Relaxed surfaces of CaSi2O5 (C2/c)

Miller indices refer to the conventional cell with roughly a = 6.3 Å, b = 8.4 Å, c = 6.5 Å, beta = 113.2°. A slab's termination, or an adsorbate's site, needn't be the most stable one. Unless it was free, the lattice is the bulk crystal's, which may come from another functional.

A (011) slab (10 Ca, 50 O and 20 Si atoms), relaxed in r2SCAN+rVV10:
80
Lattice="6.3262 0 0 -2.5699 10.3147 0 0 0 28.189" pbc="T T F"
O 2.643 4.342 7.614
O 0.041 6.374 8.1
Ca 0.15 8.912 8.169
O -1.988 9.517 8.261
Ca 0.745 4.178 8.608
O 4.8 3.22 8.72
Si 3.565 4.374 8.874
O 2.059 8.047 8.984
O 4.592 0.302 9.125
Si 3.116 9.217 9.213
O 4.176 5.824 9.386
Si -0.683 6.532 9.48
Si 4.873 1.841 9.631
O 0.12 1.794 10.047
O -0.701 8.019 10.099
O 2.62 4.087 10.182
O 0.171 5.645 10.632
O 3.81 2.036 10.807
O 3.441 8.966 10.867
Ca 2.418 6.658 11.051
O -0.765 10.292 11.217
Si 0.858 1.275 11.43
Si -1.279 8.639 11.649
Si 3.103 3.4 11.767
O 4.754 4.113 11.782
Ca 3.996 0.089 11.917
O 1.577 2.595 11.93
Si -0.751 5.482 12.02
O -1.683 6.836 12.074
O 0.427 8.338 12.312
O 6.045 0.965 12.573
O 2.507 4.763 12.574
O 3.615 2.408 13.226
O -1.874 9.049 13.186
O 0.137 5.289 13.348
O 2.176 6.874 13.597
Ca -0.543 3.072 13.687
Si 1.194 8.158 13.761
O 2.069 9.529 13.924
Si 0 0 14.094
Si 1.878 5.157 14.094
O 1.687 0.786 14.265
Si 2.563 2.157 14.428
Ca 4.299 7.243 14.502
O 1.581 3.441 14.592
O 3.619 5.026 14.841
O 5.63 1.266 15.003
O 0.141 7.906 14.962
O 1.25 5.552 15.615
O -2.289 9.35 15.616
O 3.329 1.976 15.877
O 5.44 3.478 16.115
Si 4.507 4.833 16.169
O 2.179 7.72 16.259
Ca -0.24 10.226 16.272
O -0.998 6.202 16.407
Si 0.653 6.915 16.422
Si 5.035 1.676 16.54
Si 2.898 9.04 16.759
O 4.522 0.023 16.972
Ca 1.338 3.656 17.138
O 0.315 1.349 17.322
O -0.054 8.279 17.382
O 3.585 4.669 17.557
O 1.136 6.228 18.007
O 4.458 2.296 18.09
O 3.636 8.52 18.142
Si -1.117 8.474 18.558
Si 4.439 3.783 18.709
O -0.419 4.491 18.803
Si 0.64 1.098 18.976
O -0.836 10.013 19.064
O 1.698 2.268 19.205
Si 0.192 5.941 19.315
O -1.044 7.094 19.469
Ca 3.012 6.136 19.581
O 5.744 0.797 19.928
Ca 3.606 1.403 20.02
O 3.715 3.941 20.089
O 1.113 5.973 20.575

A (021) slab (6 Ca, 30 O and 12 Si atoms), relaxed in r2SCAN+rVV10 with the first 23 atoms held:
48
Lattice="6.3262 0 0 0.5932 7.3291 0 0 0 27.263" pbc="T T F"
O 3.806 0.876 11.464
Si 5.684 4.52 11.494
O 4.859 3.137 11.744
Si 3.163 2.396 11.913
O 1.467 1.654 12.082
Si 0.642 0.272 12.331
O 2.521 3.916 12.361
O 2.225 6.334 12.613
O 6.508 4.764 12.877
Ca 4.399 6.914 13.317
O 5.98 0.446 13.617
O 3.51 1.95 13.646
Si 1.878 4.862 13.632
Ca 5.684 2.811 13.946
O 3.574 4.961 14.386
O 1.532 3.391 14.65
Si 2.521 2.124 14.932
O 1.236 5.809 14.902
O 1.696 0.742 15.182
Si 0 0 15.35
O 5.223 6.587 15.519
O 5.684 1.52 15.799
Si 4.399 5.205 15.769
O 2.054 1.727 7.993
O 4.611 2.923 8.291
Si 3.408 2.012 8.747
O 4.219 0.449 9.026
Ca 0.278 2.439 9.027
O 2.853 2.718 10.215
O 6.673 4.406 10.24
Ca 2.458 4.959 10.381
Si 5.196 7.27 10.473
O 6.781 7.317 10.891
O 4.668 5.792 11.079
O 5.379 3.92 16.01
O 3.216 2.483 16.361
Ca 1.177 4.588 16.762
Si 4.718 2.222 16.976
O 0.996 6.931 17.04
O 3.509 5.271 17.148
O 4.468 0.788 17.916
O 4.799 3.194 18.33
Si 6.329 7.146 18.342
O 5.792 5.578 18.481
Si 4.369 4.752 18.564
Ca 2.904 7.298 18.771
O 0.319 0.35 19.497
O 3.392 5.292 19.651

A (11-1) slab (6 Ca, 30 O and 12 Si atoms), relaxed in r2SCAN+rVV10 with the first 19 atoms held:
48
Lattice="5.2502 0 0 2.263 6.719 0 0 0 29.0775" pbc="T T F"
Ca 5.698 6.344 12.029
O 3.824 3.235 12.53
O 1.49 4.254 12.606
O 3.61 5.699 12.957
O 4.941 1.119 13.057
O 2.34 1.342 13.25
Si 1.049 0.429 13.64
Si 3.811 2.253 13.93
Si 6.573 4.077 14.22
O 5.282 3.164 14.61
O 2.682 3.387 14.803
O 6.276 5.525 14.903
O 0.883 0.252 15.254
O 3.799 1.271 15.33
Ca 4.188 4.881 15.831
Si 4.585 0.02 16.189
Ca 1.996 1.878 16.547
O 2.385 5.488 17.049
O 5.301 6.507 17.125
Ca 1.969 4.033 7.73
O 2.591 2.015 7.983
O 5.033 3.753 8.242
O 3.353 5.811 8.517
O 6.161 5.969 8.741
Si 4.774 5.099 9.031
Si 2.715 1.835 9.531
Si 2.297 6.663 9.578
O 1.409 0.948 10.111
O 4.164 1.208 10.114
O 2.485 3.274 10.353
O 4.569 4.814 10.67
O 2.23 5.716 10.891
Ca 5.606 2.706 11.234
Si 3.053 4.459 11.672
O 5.154 1.298 17.421
O 3.534 3.435 17.706
O 6.174 3.629 17.935
Si 4.889 2.681 18.23
Si 2.349 4.628 18.546
Si 5.12 6.355 18.721
O 2.394 1.196 19.07
O 3.806 5.542 19.199
O 6.524 5.863 19.37
O 4.621 2.273 19.84
O 2.372 3.689 19.997
Si 2.975 2.232 20.267
Ca 0.615 0.413 20.646
O 2.557 1.432 21.557

A (10-1) slab (8 Ca, 40 O and 16 Si atoms), relaxed in r2SCAN+rVV10 with the first 26 atoms held:
64
Lattice="7.0899 0 0 0 8.3807 0 0 0 25.8254" pbc="T T F"
O 4.878 4.753 11.397
O 1.333 7.818 11.397
O 6.155 0.501 11.571
Ca 2.61 1.431 11.571
Ca 6.155 2.759 11.571
O 2.61 3.689 11.571
Si 6.155 5.748 11.571
Si 2.61 6.823 11.571
O 0.343 4.753 11.745
O 3.888 7.818 11.745
Si 5.221 0 12.913
Si 1.676 4.19 12.913
O 2.39 5.867 12.875
O 5.935 6.704 12.875
O 4.507 1.677 12.95
O 0.962 2.513 12.95
O 6.554 0.563 14.08
O 3.009 3.628 14.08
Si 0.741 1.558 14.254
Si 4.286 2.633 14.254
O 0.741 4.691 14.254
Ca 4.286 5.622 14.254
Ca 0.741 6.95 14.254
O 4.286 7.88 14.254
O 2.019 0.563 14.428
O 5.564 3.628 14.428
O 0.901 1.29 7.197
O 2.693 7.321 7.328
O 5.473 2.166 7.787
Si 1.86 0.174 7.931
Si 0 2.285 8.177
O 0.357 3.814 8.181
Ca 1.538 5.535 8.439
Ca 4.544 6.492 8.487
O 2.949 1.128 8.729
O 3.651 4.39 8.745
Si 4.506 1.548 8.925
O 0.779 7.753 8.885
O 5.28 0.136 9.229
O 0.183 1.632 9.737
Si 6.801 8.301 10.128
O 4.339 2.536 10.239
O 6.279 6.6 10.221
O 2.887 5.898 10.292
Si 3.628 4.225 10.363
Si 3.269 0.035 15.463
O 4.009 1.708 15.534
O 0.618 2.409 15.605
O 2.558 6.726 15.587
Si 0.096 4.11 15.697
O 6.713 5.822 16.089
O 1.617 4.326 16.596
O 6.118 3.563 16.94
Si 2.391 5.738 16.901
O 3.246 0.2 17.08
O 3.948 5.318 17.096
Ca 2.353 2.301 17.338
Ca 5.359 1.344 17.386
Si 6.896 6.475 17.648
O 6.54 8.004 17.645
Si 5.036 4.365 17.894
O 1.424 6.356 18.039
O 4.204 3.131 18.497
O 5.995 5.48 18.628

A (010) slab (6 Ca, 30 O and 12 Si atoms), relaxed in r2SCAN+rVV10 with the first 19 atoms held:
48
Lattice="6.3262 0 0 -2.5699 6.013 0 0 0 27.5911" pbc="T T F"
O 4.859 0.512 11.7
O 0.182 2.495 11.7
O 2.521 1.503 11.762
Si 3.163 0 12.263
Si 1.878 3.007 12.263
O 3.574 3.518 12.826
O 1.236 4.51 12.764
O -1.103 5.501 12.826
Ca -0.642 1.503 13.694
Si -1.927 4.51 13.821
O 3.51 0.625 13.94
O 1.532 2.381 13.94
O -0.939 3.632 14.776
O 3.41 5.388 14.776
Si 2.521 1.503 14.896
Ca 1.236 4.51 15.022
O 1.696 0.512 15.891
O 3.345 2.495 15.891
O -0.642 1.503 15.952
O -0.25 1.354 7.547
O 3.758 2.486 7.523
Si -1.131 2.753 8.13
O -1.692 4.802 8.244
Si 3.564 5.973 8.342
O 0.379 3.44 8.633
O 2.016 5.511 8.661
Ca 2.554 1.572 9.143
Si 1.182 4.467 9.592
O 4.748 2.36 9.785
O 0.351 0.57 9.862
O 2.225 3.624 10.537
O 0.239 5.371 10.566
Si -0.628 1.489 10.771
Ca -1.881 4.459 10.821
Si 0.175 0.062 16.369
Si 4.962 3.039 16.509
O 0.229 3.67 16.994
O 4.159 4.521 16.952
O 1.618 5.833 17.627
O 0.265 0.638 17.988
Ca 2.309 1.467 18.196
O 4.578 2.373 18.169
Si 0.824 4.475 18.334
Si 5.11 0.884 18.616
O 1.915 3.505 18.995
O -0.295 5.186 19.207
Ca 3.938 4.53 19.409
O 5.13 0.385 20.084

A (111) slab (8 Ca, 40 O and 16 Si atoms), relaxed in r2SCAN+rVV10 with the first 26 atoms held:
64
Lattice="5.2502 0 0 -0.1095 9.3043 0 0 0 28.8399" pbc="T T F"
O 2.91 3.409 11.966
O 0.309 3.275 12.229
Si 2.379 9.152 12.342
O 4.368 5.615 12.549
Si 0.665 6.579 12.552
O 2.212 7.543 12.554
Si 4.201 4.006 12.761
O 1.13 0.578 12.874
O 3.779 0.444 13.137
O 5.128 7.711 13.562
Ca 1.815 2.631 13.925
O 1.238 5.618 14.036
Si 0 0 14.183
O 3.903 3.687 14.33
Ca 3.326 6.673 14.442
O 0.013 1.593 14.804
O 1.362 8.861 15.23
O 4.011 8.726 15.492
Si 0.94 5.299 15.605
O 2.929 1.762 15.812
Si 4.476 2.726 15.815
O 0.773 3.69 15.817
Si 2.762 0.152 16.024
O 4.832 6.029 16.137
O 2.231 5.895 16.4
O 3.689 3.858 16.825
O 4.18 4.08 7.486
Ca 0.763 5.369 7.952
O 4.683 7.121 8.599
Si 3.814 3.607 8.933
O 1.023 0.166 9.041
O 1.935 7.041 9.017
O 3.516 1.921 9.072
Si 0.615 7.818 9.405
O 2.422 4.3 9.525
Si 2.183 1.143 9.622
O 5.045 4.176 9.911
O 1.309 2.269 10.328
Ca 3.427 6.399 10.428
O 2.846 0.178 10.79
Si 1.344 3.911 10.885
O 0.147 7.768 11.021
Ca 4.882 1.135 11.183
O 1.405 5.488 11.468
Ca 0.32 7.934 17.187
O 5.144 1.8 17.26
Si 3.78 5.388 17.542
O 2.304 9.121 17.583
Ca 1.849 2.989 17.7
O 3.786 6.971 18.203
O 0.03 4.956 18.407
Si 4.841 1.341 18.773
O 2.651 4.844 18.882
Si 2.901 8.214 18.902
O 4.488 9.073 18.895
O 1.513 7.177 19.085
O 3.473 2.101 19.254
Si 1.216 5.587 19.393
O 0.895 1.842 19.65
O 2.435 9.139 20.24
Si 2.366 1.437 20.401
Ca 4.02 4.043 20.777
O 0.805 5.115 20.843
O 2.711 2.322 21.634

A (110) slab (6 Ca, 30 O and 12 Si atoms), relaxed in r2SCAN+rVV10:
48
Lattice="5.2502 0 0 -1.5483 6.3533 0 0 0 30.6003" pbc="T T F"
O 2.656 5.808 7.81
Ca 3.211 3.907 8.823
Si 3.936 0.474 8.986
O 2.609 1.496 9.01
O -0.081 1.504 9.329
O 1.362 3.434 10.046
Si 1.377 1.624 10.245
O 2.169 5.728 10.262
O -0.169 6.224 10.597
Si 0.768 4.836 10.766
O -0.854 4.001 11.002
O 2.814 1.874 11.566
O 0.292 1.778 11.826
Si 4.177 2.671 11.937
Ca 3.409 5.858 12.11
O 1.247 4.691 12.398
O 3.954 3.196 13.486
Ca 1.761 2.208 13.621
Si 0.963 5.303 13.895
O -0.383 6.21 13.895
O 2.261 6.229 14.172
O 0.781 4.033 14.883
O 0.044 1.698 15.058
Si 0 0 15.3
Si -0.774 3.177 15.3
O 3.658 4.656 15.542
O 2.92 2.32 15.718
O 1.441 0.124 16.429
O 4.085 0.143 16.705
Si 2.739 1.051 16.705
Ca 1.94 4.145 16.98
O -0.252 3.157 17.114
O 2.455 1.662 18.202
Ca 0.293 0.495 18.49
Si -0.475 3.682 18.663
O 3.41 4.575 18.774
O 0.888 4.479 19.034
O 4.556 2.352 19.599
Si 2.934 1.517 19.834
O 3.871 0.129 20.004
O 1.533 0.625 20.338
Si 2.325 4.73 20.356
O 2.34 2.919 20.554
O 3.783 4.849 21.271
O 1.092 4.857 21.59
Si -0.234 5.879 21.614
Ca 0.491 2.447 21.777
O 1.046 0.545 22.791
